Relaxed structures from a DFT study of the intrinsic stacking fault on (111) in a random zinc-blende GaAs0.25Sb0.75 alloy

They can include metastable forms and reference structures, such as a clean host or a free molecule. Learned potentials proposed many of the starting structures, and made any amorphous part.

The alloy (18 As, 72 Ga and 54 Sb atoms), relaxed in r2SCAN:
144
Lattice="12.7593 -7.3666 0 0 14.7332 0 2.1266 1.2278 20.8708" pbc="T T T"
Ga 4.285 -2.423 0.275
Ga 6.391 8.747 0.349
Ga 8.392 -2.513 0.424
Ga 12.739 -2.455 0.405
Ga 10.583 1.194 0.432
Ga 8.494 4.891 0.398
Ga 10.675 8.557 0.408
Ga 2.148 8.757 0.377
Ga 0.142 12.209 0.375
Ga 2.243 1.147 0.485
Ga 6.271 1.153 0.567
Ga 4.253 4.96 0.554
Sb 12.785 -2.477 3.044
As 2.207 1.244 2.978
As 4.245 4.849 3.022
Sb 8.436 4.844 3.032
Sb 12.807 4.927 3.003
Sb 2.151 8.592 3.01
Sb 6.372 8.591 2.983
Sb 10.673 8.588 3.031
Sb 4.287 12.365 2.954
Sb 8.489 -2.413 3.077
As 6.324 1.231 3.08
Sb 10.582 1.201 3.082
Ga 12.918 -4.983 3.829
Ga 4.255 2.447 3.785
Ga 2.24 6.065 3.844
Ga 6.246 6.073 3.818
Ga 2.161 13.653 3.836
Ga 12.751 2.45 3.914
Ga 10.605 6.097 3.865
Ga 8.505 9.829 3.926
Ga 4.265 9.889 3.881
Ga 6.377 -1.098 3.988
Ga 8.377 2.366 3.991
Ga 10.654 -1.251 4.091
Sb 12.768 -4.877 6.489
As 6.461 -1.175 6.504
As 8.495 2.35 6.522
Sb 4.306 2.433 6.452
Sb 12.69 2.418 6.544
Sb 2.093 6.136 6.511
Sb 6.381 6.094 6.467
Sb 10.612 6.075 6.507
Sb 4.295 9.883 6.527
Sb 2.19 13.537 6.492
As 10.571 -1.198 6.619
Sb 8.502 9.893 6.561
Ga 6.472 1.162 7.316
Ga 8.481 4.719 7.337
Ga 8.49 -2.323 7.438
Ga 10.524 1.168 7.45
Ga 2.15 1.268 7.41
Ga 4.247 4.892 7.399
Ga 12.799 4.9 7.388
Ga 2.127 8.627 7.384
Ga 6.402 8.56 7.415
Ga 10.632 8.579 7.358
Ga 4.429 12.401 7.358
Ga 12.624 -2.384 7.451
As 8.524 -2.38 9.975
As 12.658 -2.409 9.969
Sb 6.451 1.168 9.979
As 10.616 1.162 9.996
Sb 2.117 1.293 10.046
Sb 4.225 4.91 10.038
Sb 8.517 4.859 10.006
Sb 12.755 4.877 10.03
Sb 2.052 8.566 10.021
Sb 10.63 8.674 9.991
Sb 4.322 12.308 10.016
Sb 6.408 8.587 10.065
Ga 10.595 -1.227 10.772
Ga 1.966 6.056 10.809
Ga 8.516 10.012 10.826
Ga 12.729 -4.738 10.858
Ga 4.328 2.435 10.899
Ga 8.621 2.362 10.854
Ga 12.619 2.373 10.923
Ga 10.638 6.187 10.867
Ga 4.222 9.81 10.864
Ga 2.134 13.527 10.9
Ga 6.513 -1.282 10.966
Ga 6.388 6.097 11.025
Sb 10.589 -1.215 13.443
As 12.726 2.438 13.431
Sb 2.108 6.155 13.436
Sb 12.724 -4.878 13.517
As 6.412 -1.24 13.462
Sb 4.314 2.445 13.527
Sb 8.505 2.432 13.494
As 6.384 6.093 13.515
Sb 10.625 6.114 13.494
Sb 4.258 9.827 13.484
Sb 8.48 9.867 13.478
Sb 2.146 13.486 13.527
Ga 4.396 -0.083 14.338
Ga 8.389 -0.058 14.349
Ga 12.725 0.115 14.281
Ga 10.72 3.595 14.301
Ga 4.355 7.302 14.266
Ga 8.393 7.318 14.28
Ga 2.014 10.958 14.284
Ga 6.364 11.185 14.346
Ga 2.133 3.686 14.354
Ga 6.41 3.769 14.45
Ga 10.603 -3.653 14.497
Ga 12.757 7.377 14.451
Sb 12.711 -0.01 16.915
Sb 10.611 3.72 16.932
Sb 4.265 7.312 16.91
Sb 8.519 7.354 16.914
As 12.744 7.402 16.936
Sb 2.099 11.079 16.934
As 10.624 -3.7 16.982
Sb 4.292 0.009 16.991
Sb 8.464 -0.016 16.999
Sb 2.121 3.66 16.968
As 6.378 3.675 16.967
Sb 6.42 11.081 16.996
Ga 2.041 1.156 17.748
Ga 10.721 8.637 17.715
Ga 12.657 -2.516 17.756
Ga 10.606 1.258 17.822
Ga 4.352 4.83 17.825
Ga 8.383 4.859 17.798
Ga 12.728 5.05 17.776
Ga 2.106 8.579 17.794
Ga 6.385 8.582 17.8
Ga 8.621 -2.507 17.927
Ga 6.381 1.356 17.949
Ga 4.271 12.282 17.937
Sb 12.703 -2.469 20.395
As 8.492 -2.419 20.41
Sb 2.199 1.186 20.395
Sb 12.801 4.915 20.41
Sb 2.148 8.634 20.42
Sb 6.387 8.649 20.431
Sb 10.633 8.617 20.365
As 4.325 12.321 20.415
As 6.398 1.227 20.465
Sb 10.545 1.201 20.452
Sb 4.298 4.876 20.474
Sb 8.449 4.856 20.459

The alloy (18 As, 72 Ga and 54 Sb atoms), relaxed in r2SCAN:
144
Lattice="12.7593 -7.3666 0 0 14.7332 0 -2.1266 1.2278 20.8686" pbc="T T T"
Ga 4.286 -2.42 0.273
Ga 8.369 -2.51 0.43
Ga 10.579 1.204 0.442
Ga -0.021 4.906 0.401
Ga 8.488 4.894 0.401
Ga 10.67 8.553 0.399
Ga 6.381 8.748 0.361
Ga 2.149 8.764 0.368
Ga 0.139 12.213 0.378
Ga 2.246 1.147 0.492
Ga 6.26 1.144 0.565
Ga 4.253 4.953 0.554
Sb 10.676 -6.152 3.018
Sb 4.299 -2.36 2.957
As 2.218 1.239 2.989
As 4.253 4.841 3.022
Sb 8.432 4.848 3.034
Sb 0.034 4.879 3.035
Sb 2.16 8.603 2.997
Sb 6.366 8.596 2.999
Sb 0.051 12.296 3.006
Sb 8.458 -2.409 3.083
As 6.31 1.218 3.081
Sb 10.579 1.216 3.09
Ga 2.172 -1.09 3.838
Ga 0.161 2.366 3.821
Ga 4.263 2.444 3.812
Ga 2.252 6.075 3.807
Ga 6.243 6.075 3.832
Ga 8.516 -4.906 3.913
Ga 10.605 6.095 3.871
Ga 0.007 9.82 3.918
Ga 4.261 9.909 3.894
Ga 10.644 -1.261 4.036
Ga 8.343 2.365 3.976
Ga 6.36 -1.087 4.056
Sb 8.515 -4.843 6.543
Sb 2.196 -1.211 6.495
As 10.551 -1.21 6.543
As 8.445 2.346 6.498
Sb 4.314 2.426 6.495
Sb 0.007 2.471 6.476
Sb 2.101 6.145 6.46
Sb 6.367 6.087 6.485
Sb 10.61 6.074 6.515
Sb -0.052 9.784 6.548
Sb 4.276 9.905 6.544
As 6.428 -1.16 6.604
Ga 10.489 1.166 7.298
Ga 8.483 4.703 7.327
Ga -0.131 4.996 7.322
Ga 8.49 -2.333 7.426
Ga 2.147 1.246 7.404
Ga 4.214 4.895 7.412
Ga 2.139 8.599 7.411
Ga 6.396 8.582 7.366
Ga 10.631 8.577 7.383
Ga 0.043 12.276 7.395
Ga 4.393 -2.339 7.49
Ga 6.467 1.181 7.47
Sb 10.627 -6.092 10.026
As 4.318 -2.383 10.007
As 8.435 -2.399 9.953
Sb 2.201 1.186 10.036
As 6.41 1.165 10.011
Sb 10.528 1.193 9.965
Sb 8.484 4.832 9.99
Sb -0.04 4.934 9.987
Sb 6.38 8.668 9.997
Sb 0.057 12.29 10.04
Sb 4.264 4.887 10.055
Sb 2.162 8.601 10.062
Ga 8.488 -4.737 10.835
Ga 10.48 -1.296 10.814
Ga 6.383 -1.223 10.788
Ga 4.397 2.37 10.848
Ga -0.053 9.787 10.843
Ga 4.276 10.009 10.846
Ga 0.059 2.461 10.887
Ga 10.614 6.139 10.881
Ga 6.406 6.185 10.877
Ga 2.271 -1.29 10.953
Ga 8.382 2.366 10.963
Ga 2.116 6.112 11.024
Sb 10.619 -1.205 13.44
Sb 8.476 -4.876 13.503
As 2.161 -1.245 13.451
Sb 6.35 -1.212 13.454
Sb 4.265 2.433 13.491
As 8.485 2.437 13.457
Sb 0.051 2.459 13.518
As 2.122 6.096 13.514
Sb 6.387 6.114 13.501
Sb 10.641 6.115 13.512
Sb -0.004 9.812 13.47
Sb 4.23 9.864 13.49
Ga 0.139 -0.08 14.308
Ga 4.14 -0.06 14.342
Ga 8.482 0.115 14.299
Ga 6.475 3.597 14.312
Ga 10.531 3.595 14.294
Ga 0.102 7.302 14.282
Ga 4.143 7.311 14.274
Ga 2.103 11.178 14.334
Ga 10.634 -3.673 14.358
Ga 2.161 3.768 14.437
Ga 6.359 -3.654 14.496
Ga 8.511 7.385 14.456
Sb 8.466 -0.009 16.93
Sb 6.366 3.721 16.939
Sb 10.615 3.715 16.942
Sb 0.017 7.312 16.923
Sb 4.272 7.349 16.909
As 8.498 7.408 16.94
Sb 10.627 -3.702 16.972
Sb 0.042 0.011 16.967
Sb 4.218 -0.016 16.994
As 2.132 3.673 16.957
As 6.377 11.032 16.981
Sb 2.166 11.078 16.987
Ga 10.556 8.525 17.745
Ga 6.468 8.637 17.714
Ga 8.403 -2.515 17.768
Ga 10.617 1.216 17.807
Ga 6.356 1.259 17.826
Ga 0.105 4.826 17.822
Ga 4.133 4.855 17.797
Ga 8.482 5.055 17.777
Ga 2.139 8.581 17.8
Ga 4.367 -2.511 17.916
Ga 2.129 1.354 17.934
Ga 0.024 12.29 17.933
Sb 8.435 -2.466 20.407
As 4.228 -2.423 20.401
Sb -2.053 1.188 20.393
Sb 10.647 1.27 20.43
Sb 8.543 4.921 20.41
Sb 2.13 8.646 20.43
Sb 6.368 8.619 20.364
As 0.069 12.329 20.411
As 2.138 1.225 20.453
Sb 6.288 1.203 20.456
Sb 0.044 4.871 20.47
Sb 4.193 4.85 20.459

The alloy (18 As, 72 Ga and 54 Sb atoms), relaxed in r2SCAN:
144
Lattice="12.7593 -7.3666 0 0 14.7332 0 0 -2.4555 20.8703" pbc="T T T"
Ga 4.284 -2.428 0.278
Ga 10.668 -6.175 0.404
Ga 8.378 -2.53 0.425
Ga 12.745 -2.467 0.41
Ga 10.583 1.196 0.43
Ga 8.488 4.898 0.411
Ga 6.395 8.745 0.351
Ga 2.148 8.757 0.37
Ga 0.139 12.21 0.375
Ga 2.24 1.144 0.485
Ga 6.264 1.141 0.56
Ga 4.257 4.959 0.554
Sb 10.664 -6.141 3.028
Sb 4.295 -2.37 2.96
As 2.204 1.242 2.978
Sb 0.037 4.872 3.049
As 4.253 4.854 3.023
Sb 8.43 4.864 3.047
Sb 2.158 8.595 2.999
Sb 6.386 8.591 2.989
Sb 0.047 12.302 3.003
Sb 8.469 -2.437 3.078
As 6.314 1.225 3.069
Sb 10.585 1.215 3.074
Ga 2.167 -1.083 3.833
Ga 0.147 2.359 3.847
Ga 4.251 2.45 3.774
Ga 2.25 6.071 3.833
Ga 6.239 6.089 3.855
Ga 10.608 6.112 3.877
Ga 0.008 9.825 3.909
Ga 4.278 9.882 3.874
Ga 8.509 -4.919 3.978
Ga 10.64 -1.261 4.02
Ga 6.38 -1.095 4.009
Ga 8.359 2.374 3.958
Sb 4.302 2.434 6.438
Sb 12.748 -4.903 6.514
Sb 2.191 -1.194 6.485
As 6.463 -1.17 6.534
As 10.546 -1.207 6.522
As 8.468 2.36 6.474
Sb 12.706 2.424 6.537
Sb 2.105 6.142 6.493
Sb 6.362 6.121 6.519
Sb 10.614 6.1 6.522
Sb 4.302 9.874 6.52
Sb 8.505 -4.86 6.631
Ga 4.422 -2.352 7.344
Ga 12.603 -2.365 7.32
Ga 6.46 1.182 7.33
Ga 10.501 1.155 7.297
Ga 8.485 4.725 7.302
Ga 8.509 -2.328 7.449
Ga 2.162 1.268 7.41
Ga 4.23 4.871 7.422
Ga 2.144 8.625 7.394
Ga 0.039 12.28 7.386
Ga 10.627 -6.162 7.513
Ga 6.379 8.589 7.536
As 10.565 -6.116 10.007
Sb 4.351 -2.49 9.996
As 8.516 -2.485 9.996
Sb 12.65 -2.472 9.978
Sb 2.116 1.244 10.047
Sb 6.406 1.208 10.003
Sb 10.585 1.179 9.971
Sb 8.498 4.957 9.951
Sb 2.17 8.602 10.039
As 6.414 8.631 10.034
Sb 0.005 12.334 10.029
Sb 4.27 4.907 10.069
Ga 12.615 -4.976 10.811
Ga 8.492 -4.902 10.758
Ga 6.399 6.29 10.848
Ga 10.602 6.277 10.847
Ga 6.517 -1.292 10.858
Ga 10.495 -1.293 10.95
Ga 2.209 -1.24 10.895
Ga 8.518 2.504 10.896
Ga 12.731 2.461 10.867
Ga 2.069 6.106 10.864
Ga 4.383 9.765 10.944
Ga 4.272 2.426 11.034
Sb 8.47 -4.888 13.434
Sb 12.748 -4.882 13.438
As 10.606 -1.236 13.449
As 4.281 9.813 13.445
Sb 2.187 -1.234 13.523
Sb 6.388 -1.241 13.497
As 4.264 2.41 13.523
Sb 8.507 2.43 13.515
Sb 2.123 6.132 13.484
Sb 6.359 6.168 13.492
Sb 10.595 6.159 13.509
Sb 0.002 9.797 13.504
Ga 6.262 -3.737 14.335
Ga 10.603 -3.563 14.285
Ga 8.599 -0.086 14.321
Ga 12.652 -0.085 14.296
Ga 0.002 0.007 14.34
Ga 2.237 3.617 14.281
Ga 6.272 3.627 14.298
Ga 4.234 7.5 14.327
Ga 2.258 10.965 14.317
Ga 4.287 0.086 14.451
Ga 10.636 3.693 14.464
Ga 8.482 7.401 14.487
Sb 10.589 -3.688 16.918
Sb 8.489 0.038 16.948
Sb 12.735 0.035 16.945
Sb 2.146 3.631 16.921
Sb 6.398 3.669 16.927
As 10.622 3.723 16.944
Sb 12.754 -7.384 16.958
Sb 6.34 -3.695 16.989
As 4.256 -0.007 16.967
Sb 4.292 7.401 16.982
As 8.501 7.356 16.974
Sb 2.162 11.061 16.975
Ga 12.677 4.847 17.747
Ga 8.598 4.959 17.711
Ga 10.533 -6.195 17.755
Ga 12.743 -2.469 17.8
Ga 8.481 -2.428 17.829
Ga 2.227 1.145 17.823
Ga 6.259 1.174 17.808
Ga 10.604 1.373 17.786
Ga 4.265 4.905 17.803
Ga 4.252 -2.33 17.939
Ga 6.493 8.544 17.913
Ga 2.148 8.605 17.935
Sb 10.574 -6.153 20.395
Sb 10.667 1.234 20.417
Sb 0.019 4.942 20.426
Sb 8.504 4.932 20.36
Sb 4.262 4.965 20.433
As 2.196 8.638 20.414
As 6.357 8.623 20.398
Sb 0.068 12.236 20.395
As 4.264 -2.465 20.458
Sb 8.417 -2.494 20.46
Sb 2.175 1.186 20.471
Sb 6.323 1.166 20.466

The alloy (18 As, 72 Ga and 54 Sb atoms), relaxed in r2SCAN:
144
Lattice="12.7593 -7.3666 0 0 14.7332 0 -2.1266 1.2278 20.8699" pbc="T T T"
Ga 4.288 -2.424 0.277
Ga 8.38 -2.513 0.431
Ga 10.583 1.194 0.445
Ga -0.02 4.906 0.419
Ga 8.491 4.886 0.408
Ga 10.671 8.555 0.422
Ga 6.391 8.747 0.363
Ga 2.157 8.766 0.377
Ga 0.139 12.207 0.365
Ga 2.239 1.148 0.489
Ga 4.262 4.954 0.544
Ga 6.266 1.142 0.567
Sb 10.668 -6.144 3.042
Sb 4.29 -2.365 2.961
As 2.199 1.246 2.984
As 4.258 4.844 3.011
Sb 8.43 4.843 3.044
Sb 2.163 8.606 3.007
Sb 6.375 8.596 3.002
Sb 0.039 12.291 2.992
Sb 8.471 -2.407 3.082
As 6.314 1.22 3.08
Sb 10.58 1.203 3.095
Sb 0.031 4.884 3.056
Ga 2.151 -1.086 3.815
Ga 4.253 2.443 3.783
Ga 2.26 6.072 3.802
Ga 6.245 6.075 3.836
Ga 8.51 -4.892 3.931
Ga 0.149 2.378 3.85
Ga 10.602 6.096 3.866
Ga 0.001 9.819 3.91
Ga 4.273 9.9 3.9
Ga 6.366 -1.096 4.023
Ga 8.358 2.359 3.977
Ga 10.648 -1.262 4.069
Sb 2.172 -1.205 6.449
Sb 4.308 2.42 6.436
Sb 2.123 6.135 6.439
As 6.436 -1.175 6.541
As 8.465 2.346 6.487
Sb 0.006 2.477 6.504
Sb 6.367 6.097 6.477
Sb 10.623 6.088 6.493
Sb -0.066 9.781 6.524
Sb 4.284 9.878 6.537
Sb 8.507 -4.825 6.553
As 10.562 -1.213 6.571
Ga 4.373 -0.057 7.342
Ga 6.495 3.585 7.332
Ga 10.462 3.574 7.319
Ga -0.105 7.269 7.319
Ga 8.497 7.394 7.33
Ga 10.64 -3.552 7.447
Ga 6.39 -3.512 7.444
Ga 8.49 0 7.404
Ga 2.182 3.677 7.361
Ga 4.241 7.371 7.41
Ga 2.087 11.064 7.366
Ga 0.016 14.722 7.394
As 6.452 -3.599 9.954
As 10.572 -3.623 9.963
As 8.498 -0.053 9.955
Sb -0.017 0.034 10.039
Sb 4.306 -0.04 9.998
Sb 6.419 3.622 9.995
Sb 10.57 3.621 9.982
Sb 2.096 3.707 10.003
Sb -0.032 7.302 9.978
Sb 8.504 7.44 9.967
Sb 2.172 11.087 10.011
Sb 4.264 7.411 10.057
Ga 8.497 -4.765 10.775
Ga 6.497 -1.278 10.81
Ga 10.513 -1.274 10.766
Ga -0.149 2.568 10.827
Ga 0.015 9.798 10.821
Ga 4.431 9.951 10.834
Ga 8.502 2.268 10.947
Ga 4.231 2.438 10.871
Ga 6.42 6.128 10.865
Ga 10.593 6.126 10.87
Ga 2.136 -1.192 10.994
Ga 2.124 6.146 11.017
Sb 10.623 -1.201 13.421
Sb 8.473 -4.889 13.473
As 2.126 -1.216 13.488
Sb 6.366 -1.22 13.48
As 8.51 2.41 13.458
Sb 0.015 2.478 13.486
Sb 4.229 2.452 13.515
As 2.125 6.109 13.522
Sb 6.385 6.099 13.503
Sb 10.636 6.105 13.516
Sb 0.016 9.818 13.463
Sb 4.26 9.856 13.493
Ga 0.108 -0.053 14.331
Ga 4.136 -0.054 14.338
Ga 8.497 0.104 14.326
Ga 6.482 3.578 14.294
Ga 10.543 3.583 14.303
Ga 0.101 7.308 14.286
Ga 4.15 7.308 14.294
Ga 2.119 11.185 14.323
Ga 10.614 -3.666 14.355
Ga 2.126 3.782 14.447
Ga 6.376 -3.661 14.514
Ga 8.507 7.378 14.454
Sb 6.365 3.711 16.925
Sb 10.618 3.713 16.948
Sb 0.015 7.317 16.926
Sb 4.274 7.347 16.925
As 8.493 7.405 16.94
Sb 10.616 -3.699 16.969
Sb 0.028 0.025 16.984
Sb 4.216 -0.014 16.994
Sb 8.473 -0.011 16.95
As 2.112 3.677 16.965
As 6.383 11.026 16.995
Sb 2.174 11.08 16.979
Ga 6.472 8.632 17.728
Ga 8.404 -2.517 17.782
Ga 10.622 1.218 17.822
Ga 6.357 1.256 17.827
Ga 0.091 4.832 17.829
Ga 4.131 4.847 17.79
Ga 8.478 5.049 17.773
Ga 10.542 8.532 17.756
Ga 2.14 8.584 17.802
Ga 4.371 -2.51 17.92
Ga 2.125 1.356 17.941
Ga 0.031 12.292 17.926
Sb 8.445 -2.47 20.417
As 4.237 -2.424 20.405
Sb -2.059 1.189 20.401
Sb 10.659 1.267 20.444
Sb 8.544 4.91 20.408
Sb 2.139 8.649 20.433
Sb 6.379 8.612 20.377
As 0.076 12.326 20.406
As 2.14 1.223 20.461
Sb 6.293 1.198 20.456
Sb 4.2 4.843 20.453
Sb 0.043 4.874 20.477

The alloy (18 As, 72 Ga and 54 Sb atoms), relaxed in r2SCAN:
144
Lattice="12.7593 -7.3666 0 0 14.7332 0 0 -2.4555 20.8699" pbc="T T T"
Ga 4.286 -2.42 0.275
Ga 10.671 -6.168 0.412
Ga 8.38 -2.516 0.429
Ga 12.741 -2.458 0.408
Ga 8.49 4.891 0.406
Ga 2.156 8.762 0.376
Ga 6.395 8.75 0.363
Ga 0.141 12.213 0.367
Ga 2.234 1.148 0.492
Ga 10.581 1.195 0.454
Ga 4.255 4.962 0.545
Ga 6.266 1.14 0.575
Sb 10.669 -6.14 3.036
Sb 4.292 -2.364 2.958
As 2.197 1.239 2.988
As 4.254 4.845 3.012
Sb 8.432 4.835 3.04
Sb 0.036 4.881 3.048
Sb 2.168 8.593 3.007
Sb 6.383 8.591 3.003
Sb 0.045 12.291 2.993
Sb 8.473 -2.417 3.08
As 6.318 1.211 3.086
Sb 10.581 1.2 3.102
Ga 2.156 -1.091 3.831
Ga 4.255 2.442 3.765
Ga 2.257 6.065 3.83
Ga 6.249 6.069 3.831
Ga 10.601 6.098 3.847
Ga 8.512 -4.896 3.947
Ga 0.148 2.38 3.855
Ga 0.009 9.816 3.9
Ga 4.278 9.901 3.882
Ga 6.371 -1.106 4.028
Ga 8.357 2.355 3.991
Ga 10.651 -1.27 4.054
Sb 4.31 2.424 6.41
Sb 2.176 -1.208 6.47
As 6.44 -1.185 6.549
As 8.458 2.344 6.506
Sb 12.699 2.414 6.51
Sb 0.002 2.485 6.512
Sb 2.117 6.128 6.475
Sb 6.37 6.095 6.471
Sb 10.617 6.093 6.469
Sb 4.289 9.886 6.516
Sb 8.505 -4.822 6.575
As 10.56 -1.219 6.552
Ga 12.628 -0.092 7.319
Ga 4.388 -0.038 7.327
Ga 6.475 3.587 7.342
Ga 10.473 3.582 7.29
Ga 8.498 7.389 7.332
Ga 0.001 -0.011 7.378
Ga 8.503 -0.02 7.404
Ga 2.196 3.652 7.379
Ga 4.257 7.39 7.386
Ga 2.095 11.045 7.373
Ga 6.378 -3.52 7.475
Ga 10.638 -3.538 7.465
Sb 10.577 3.63 9.945
Sb 12.719 -7.34 10.016
As 6.428 -3.61 9.997
As 10.565 -3.601 9.988
As 8.519 -0.088 9.956
Sb 4.327 -0.009 9.978
Sb 12.69 -0.045 9.978
Sb 6.395 3.619 10.011
Sb 2.121 3.67 10.023
Sb 4.293 7.43 10.025
Sb 8.504 7.432 9.97
Sb 2.172 11.067 10.021
Ga 8.496 -4.773 10.769
Ga 12.598 -4.807 10.801
Ga 6.491 -1.269 10.805
Ga 8.513 2.254 10.834
Ga 12.755 2.449 10.848
Ga 10.525 -1.273 10.892
Ga 2.152 -1.179 10.879
Ga 6.418 6.127 10.88
Ga 10.582 6.109 10.888
Ga 2.13 6.168 10.856
Ga 4.406 9.933 10.933
Ga 4.25 2.418 11.013
Sb 12.743 -4.851 13.444
As 10.608 -1.231 13.424
Sb 8.467 -4.871 13.453
Sb 2.177 -1.215 13.522
Sb 6.383 -1.23 13.472
As 4.251 2.413 13.521
Sb 8.506 2.388 13.483
Sb 6.351 6.134 13.524
Sb 10.595 6.122 13.545
Sb 2.136 6.15 13.489
Sb 0.015 9.802 13.501
As 4.288 9.851 13.45
Ga 12.752 -7.344 14.334
Ga 10.6 -3.544 14.302
Ga 8.6 -0.103 14.325
Ga 12.651 -0.083 14.29
Ga 2.237 3.632 14.295
Ga 6.277 3.591 14.308
Ga 4.242 7.522 14.323
Ga 2.26 10.984 14.328
Ga 6.265 -3.715 14.353
Ga 4.284 0.091 14.449
Ga 10.629 3.656 14.473
Ga 8.478 7.396 14.479
Sb 10.591 -3.682 16.931
Sb 8.488 0.026 16.948
Sb 12.738 0.033 16.941
Sb 2.148 3.636 16.933
Sb 6.405 3.65 16.935
Sb 12.748 -7.379 16.955
Sb 6.34 -3.688 17.004
As 4.253 -0.008 16.967
As 10.616 3.703 16.953
Sb 4.299 7.408 16.979
As 8.501 7.354 16.971
Sb 2.161 11.066 16.982
Ga 12.67 4.848 17.741
Ga 8.598 4.956 17.718
Ga 10.529 -6.193 17.757
Ga 12.745 -2.462 17.812
Ga 8.482 -2.428 17.841
Ga 2.224 1.146 17.823
Ga 6.258 1.16 17.815
Ga 10.603 1.357 17.793
Ga 4.275 4.908 17.796
Ga 4.249 -2.324 17.948
Ga 6.497 8.546 17.918
Ga 2.151 8.605 17.932
Sb 10.57 -6.145 20.398
Sb 10.67 1.228 20.422
Sb 8.505 4.936 20.37
Sb 0.021 4.955 20.437
Sb 4.268 4.973 20.428
As 2.2 8.643 20.411
As 6.361 8.63 20.404
Sb 0.065 12.243 20.39
As 4.262 -2.455 20.466
Sb 8.419 -2.484 20.467
Sb 2.17 1.191 20.472
Sb 6.322 1.162 20.471

The alloy (18 As, 72 Ga and 54 Sb atoms), relaxed in r2SCAN:
144
Lattice="12.7593 -7.3666 0 0 14.7332 0 2.1266 1.2278 20.8698" pbc="T T T"
Ga 4.284 -2.424 0.285
Ga 8.383 -2.517 0.434
Ga 12.738 -2.459 0.406
Ga 10.578 1.192 0.44
Ga 8.492 4.883 0.4
Ga 10.667 8.556 0.413
Ga 6.391 8.749 0.371
Ga 2.154 8.76 0.379
Ga 0.133 12.211 0.369
Ga 2.236 1.147 0.491
Ga 4.253 4.954 0.548
Ga 6.267 1.144 0.568
Sb 12.796 -2.477 3.045
As 2.203 1.243 2.985
As 4.256 4.845 3.016
Sb 8.439 4.835 3.034
Sb 12.799 4.934 2.997
Sb 2.171 8.601 3.012
Sb 6.38 8.6 3.006
Sb 10.669 8.59 3.037
Sb 4.292 12.367 2.965
Sb 8.479 -2.416 3.085
As 6.323 1.221 3.082
Sb 10.582 1.202 3.089
Ga 12.91 -4.984 3.831
Ga 4.258 2.442 3.781
Ga 2.258 6.07 3.828
Ga 6.256 6.075 3.811
Ga 2.157 13.646 3.83
Ga 12.764 2.454 3.887
Ga 10.595 6.099 3.871
Ga 4.277 9.902 3.908
Ga 6.373 -1.1 4.013
Ga 8.365 2.357 3.99
Ga 8.513 9.834 3.951
Ga 10.654 -1.262 4.062
Sb 4.308 2.418 6.432
Sb 6.38 6.1 6.444
Sb 12.759 -4.884 6.478
As 6.438 -1.182 6.528
As 8.467 2.345 6.505
Sb 12.692 2.415 6.495
Sb 2.116 6.133 6.473
Sb 10.605 6.089 6.501
Sb 4.287 9.882 6.548
Sb 2.177 13.522 6.468
As 10.559 -1.212 6.562
Sb 8.501 9.898 6.579
Ga 4.393 -0.057 7.342
Ga 12.632 -0.078 7.323
Ga 6.489 3.605 7.313
Ga 10.481 3.571 7.323
Ga 10.642 -3.549 7.434
Ga 8.482 -0.017 7.402
Ga 2.175 3.655 7.365
Ga 4.272 7.364 7.389
Ga 8.482 7.383 7.379
Ga 12.764 7.365 7.359
Ga 2.073 11.043 7.374
Ga 6.391 11.232 7.469
As 10.577 -3.617 9.947
As 8.489 -0.083 9.954
Sb 4.33 -0.031 9.998
Sb 12.685 -0.028 9.982
Sb 10.588 3.614 9.989
Sb 2.089 3.679 10.005
Sb 6.416 3.651 9.972
Sb 4.311 7.404 10.03
Sb 8.477 7.425 10.031
Sb 12.728 7.416 9.992
Sb 2.149 11.067 10.02
As 6.455 11.153 9.988
Ga 12.583 -4.807 10.847
Ga 10.504 -1.29 10.797
Ga 8.484 2.254 10.841
Ga 2.121 6.172 10.844
Ga 4.426 9.943 10.808
Ga 8.518 9.981 10.77
Ga 6.493 -1.265 10.905
Ga 4.26 2.449 10.872
Ga 10.612 6.122 10.856
Ga 2.127 13.557 10.884
Ga 12.764 2.438 10.96
Ga 6.404 6.1 11.014
As 6.408 -1.234 13.436
Sb 12.694 -4.89 13.52
Sb 10.571 -1.219 13.471
Sb 8.484 2.411 13.494
Sb 4.299 2.453 13.516
As 12.769 2.455 13.465
As 6.389 6.088 13.52
Sb 10.631 6.099 13.496
Sb 2.145 6.185 13.474
Sb 4.304 9.846 13.455
Sb 8.481 9.857 13.452
Sb 2.144 13.502 13.526
Ga 4.399 -0.075 14.332
Ga 12.731 0.119 14.281
Ga 10.719 3.58 14.29
Ga 2.116 3.691 14.336
Ga 4.388 7.328 14.293
Ga 8.4 7.312 14.281
Ga 2.058 10.974 14.294
Ga 6.385 11.199 14.347
Ga 8.372 -0.066 14.372
Ga 10.587 -3.659 14.512
Ga 6.402 3.765 14.454
Ga 12.753 7.373 14.467
Sb 12.715 -0.009 16.918
Sb 10.61 3.71 16.922
Sb 4.282 7.328 16.931
Sb 8.526 7.352 16.915
As 12.744 7.399 16.948
Sb 2.121 11.083 16.942
As 10.62 -3.705 16.995
Sb 4.294 0.014 16.987
Sb 8.459 -0.017 17.017
Sb 2.113 3.663 16.955
As 6.375 3.675 16.969
Sb 6.431 11.087 16.997
Ga 2.041 1.16 17.746
Ga 10.72 8.632 17.727
Ga 12.654 -2.515 17.76
Ga 10.606 1.254 17.826
Ga 4.346 4.832 17.816
Ga 8.384 4.855 17.795
Ga 12.731 5.041 17.767
Ga 2.11 8.582 17.802
Ga 6.402 8.59 17.814
Ga 8.622 -2.509 17.94
Ga 4.284 12.289 17.943
Ga 6.376 1.358 17.957
Sb 12.695 -2.47 20.401
As 8.486 -2.423 20.419
Sb 2.192 1.189 20.394
Sb 12.795 4.906 20.402
Sb 2.145 8.634 20.429
Sb 6.392 8.65 20.442
Sb 10.625 8.612 20.376
As 4.324 12.324 20.421
As 6.389 1.224 20.472
Sb 10.542 1.195 20.455
Sb 8.447 4.847 20.456
Sb 4.292 4.872 20.468
